Relaxed structures: Pnnm NiSb2(101) on Fddd RuGa2(010)

2 cells of NiSb2(101) on 4 of RuGa2(010), with [11-1] along [001]; the film is strained by +4.8% and −3.9% in the plane and +0.0% along its normal. The learned potential PET-MAD placed the film on the substrate, for up to three pairs of terminations. DFT then relaxed up to 6 Å on each side of the interface, with the rest of the substrate held and the rest of the film rigid, and the same atoms of each slab alone.

The interface (88 Ga, 16 Ni, 44 Ru and 32 Sb atoms), relaxed in r2SCAN+rVV10:
180
Lattice="0 8.6683 0 -9.4283 0 0 0 0 48" pbc="T T F"
Ga -7.05 4.318 7.193
Ga -2.336 4.318 7.193
Ga -9.407 8.652 7.193
Ga -4.693 8.652 7.193
Ru -8.24 2.159 7.937
Ru -3.525 2.159 7.937
Ru -5.883 6.493 7.937
Ru -1.168 6.493 7.937
Ga -9.411 4.331 8.375
Ga -4.697 4.331 8.375
Ga -7.054 8.665 8.375
Ga -2.34 8.665 8.375
Ga -5.886 2.168 9.03
Ga -1.172 2.168 9.03
Ga -8.243 6.502 9.03
Ga -3.529 6.502 9.03
Ru -7.068 4.332 9.894
Ru -2.354 4.332 9.894
Ru -9.425 8.666 9.894
Ru -4.711 8.666 9.894
Ga -8.245 2.163 10.457
Ga -3.531 2.163 10.457
Ga -5.888 6.497 10.457
Ga -1.174 6.497 10.457
Ga -9.427 4.331 11.19
Ga -4.712 4.331 11.19
Ga -7.069 8.665 11.19
Ga -2.355 8.665 11.19
Ru -5.891 2.166 11.885
Ru -1.177 2.166 11.885
Ru -8.248 6.5 11.885
Ru -3.534 6.5 11.885
Ga -4.714 0 12.499
Ga 0 0 12.499
Ga -7.071 4.334 12.499
Ga -2.357 4.334 12.499
Ga -8.25 2.167 13.22
Ga -3.536 2.167 13.22
Ga -5.893 6.501 13.22
Ga -1.179 6.501 13.22
Ru -7.071 0 13.879
Ru -2.357 0 13.879
Ru -4.714 4.334 13.879
Ru 0 4.334 13.879
Ga -5.893 2.167 14.539
Ga -1.179 2.167 14.539
Ga -8.25 6.501 14.539
Ga -3.536 6.501 14.539
Ga -4.714 0 15.259
Ga 0 0 15.259
Ga -7.071 4.334 15.259
Ga -2.357 4.334 15.259
Ru -8.25 2.167 15.918
Ru -3.536 2.167 15.918
Ru -5.893 6.501 15.918
Ru -1.179 6.501 15.918
Ga -7.071 0 16.578
Ga -2.357 0 16.578
Ga -4.714 4.334 16.578
Ga 0 4.334 16.578
Ga -5.893 2.167 17.298
Ga -1.179 2.167 17.298
Ga -8.25 6.501 17.298
Ga -3.536 6.501 17.298
Ru -4.714 0 17.958
Ru 0 0 17.958
Ru -7.071 4.334 17.958
Ru -2.357 4.334 17.958
Ga -8.25 2.167 18.617
Ga -3.536 2.167 18.617
Ga -5.893 6.501 18.617
Ga -1.179 6.501 18.617
Ga -7.071 0 19.338
Ga -2.357 0 19.338
Ga -4.714 4.334 19.338
Ga 0 4.334 19.338
Ru -5.893 2.167 19.997
Ru -1.179 2.167 19.997
Ru -8.25 6.501 19.997
Ru -3.536 6.501 19.997
Ga -4.714 0 20.657
Ga 0 0 20.657
Ga -7.071 4.334 20.657
Ga -2.357 4.334 20.657
Ga -8.25 2.167 21.377
Ga -3.536 2.167 21.377
Ga -5.893 6.501 21.377
Ga -1.179 6.501 21.377
Ru -7.071 0 22.037
Ru -2.357 0 22.037
Ru -4.714 4.334 22.037
Ru 0 4.334 22.037
Ga -5.893 2.167 22.696
Ga -1.179 2.167 22.696
Ga -8.25 6.501 22.696
Ga -3.536 6.501 22.696
Ga -4.714 0 23.417
Ga 0 0 23.417
Ga -7.071 4.334 23.417
Ga -2.357 4.334 23.417
Ru -8.25 2.171 24.045
Ru -3.539 2.172 24.086
Ru -5.886 6.502 24.078
Ru -1.18 6.494 24.068
Ga -7.062 0 24.703
Ga -9.422 4.345 24.725
Ga -2.372 8.65 24.69
Ga -4.702 4.349 24.758
Ga -5.846 2.177 25.406
Ga -1.218 2.171 25.426
Ga -8.221 6.516 25.467
Ga -3.561 6.486 25.486
Ru -0.017 0.007 26.063
Ru -2.335 4.341 26.134
Ru -7.055 4.359 26.085
Ru -4.705 8.648 26.111
Ga -8.198 2.149 26.63
Ga -1.175 6.504 26.78
Ga -3.565 2.206 26.918
Ga -5.909 6.483 26.983
Ga -2.305 0.02 27.364
Ga -7.029 8.633 27.42
Ga -9.351 4.396 27.46
Ga -4.902 4.321 27.595
Ru -5.934 2.089 28.017
Ru -1.116 2.18 28.055
Ru -3.461 6.488 28.21
Ru -8.387 6.624 28.161
Ga -4.632 0.082 28.748
Ga -9.163 0.234 28.776
Ga -2.44 4.189 28.752
Ga -8.196 2.718 29.116
Sb -1.167 6.638 29.855
Sb -7.315 5.579 30.223
Sb -2.256 1.5 30.339
Sb -5.674 2.558 30.518
Sb -4.447 5.697 30.576
Ni -3.368 7.934 30.714
Ni -8.204 7.797 30.892
Ni -3.391 3.53 31.214
Ni -8.049 3.486 31.298
Sb -1.03 4.385 31.71
Sb -5.784 8.581 31.681
Sb -9.177 1.282 31.758
Sb -2.727 8.219 33.215
Sb -8.75 7.01 33.263
Sb -3.988 2.657 33.491
Sb -7.339 3.971 33.577
Ni -5.053 0.451 34.087
Ni -0.349 0.473 34.108
Ni -0.344 4.841 34.117
Ni -5.038 4.781 34.213
Sb -2.74 5.78 34.731
Sb -6.177 6.947 34.697
Sb -7.415 1.397 34.786
Sb -1.437 2.639 34.793
Sb -4.368 0.978 36.491
Sb -5.661 4.045 36.484
Sb -9.082 5.312 36.491
Sb -0.947 8.379 36.484
Ni -6.728 1.897 37.192
Ni -2.041 1.862 37.183
Ni -6.755 6.196 37.183
Ni -2.014 6.231 37.192
Sb -9.131 2.766 37.789
Sb -3.067 4.056 37.801
Sb -4.416 7.101 37.789
Sb -7.781 8.39 37.801
Sb -2.515 1.098 39.662
Sb -5.979 2.338 39.669
Sb -7.229 5.432 39.662
Sb -1.265 6.673 39.669
Ni -8.406 3.252 40.073
Ni -3.59 3.308 40.078
Ni -8.304 7.643 40.078
Ni -3.692 7.586 40.073
Sb -9.302 1.081 40.87
Sb -1.281 4.076 40.877
Sb -4.588 5.415 40.87
Sb -5.995 8.41 40.877

The strained slab of Pnnm NiSb2(101) alone (16 Ni and 32 Sb atoms), relaxed in r2SCAN+rVV10:
48
Lattice="0 8.6683 0 -9.4283 0 0 0 0 24" pbc="T T F"
Sb -2.576 1.457 6.802
Sb -5.931 2.747 6.845
Sb -7.29 5.791 6.802
Sb -1.217 7.082 6.845
Ni -3.581 3.534 7.601
Ni -8.21 3.595 7.585
Ni -8.296 7.868 7.601
Ni -3.496 7.929 7.584
Sb -5.903 0.149 7.986
Sb -9.363 1.402 7.97
Sb -1.189 4.483 7.986
Sb -4.649 5.736 7.97
Sb -4.041 2.662 9.82
Sb -7.355 3.956 9.824
Sb -8.755 6.996 9.82
Sb -2.641 8.29 9.824
Ni -5.062 0.482 10.451
Ni -0.315 0.54 10.45
Ni -0.348 4.817 10.451
Ni -5.029 4.874 10.45
Sb -1.442 2.673 11.141
Sb -6.156 7.007 11.141
Sb -7.405 1.415 11.152
Sb -2.691 5.749 11.152
Sb -4.363 1.064 12.85
Sb -5.657 4.13 12.842
Sb -9.077 5.398 12.85
Sb -0.942 8.464 12.842
Ni -2.036 1.947 13.542
Ni -6.75 6.281 13.542
Ni -6.723 1.982 13.551
Ni -2.009 6.317 13.551
Sb -9.126 2.852 14.148
Sb -4.412 7.186 14.148
Sb -3.062 4.141 14.16
Sb -7.777 8.475 14.16
Sb -2.51 1.183 16.021
Sb -5.975 2.424 16.027
Sb -7.224 5.517 16.021
Sb -1.26 6.758 16.027
Ni -8.401 3.337 16.432
Ni -3.585 3.394 16.436
Ni -8.299 7.728 16.436
Ni -3.687 7.671 16.432
Sb -9.297 1.166 17.229
Sb -1.276 4.161 17.235
Sb -4.583 5.5 17.229
Sb -5.99 8.495 17.235
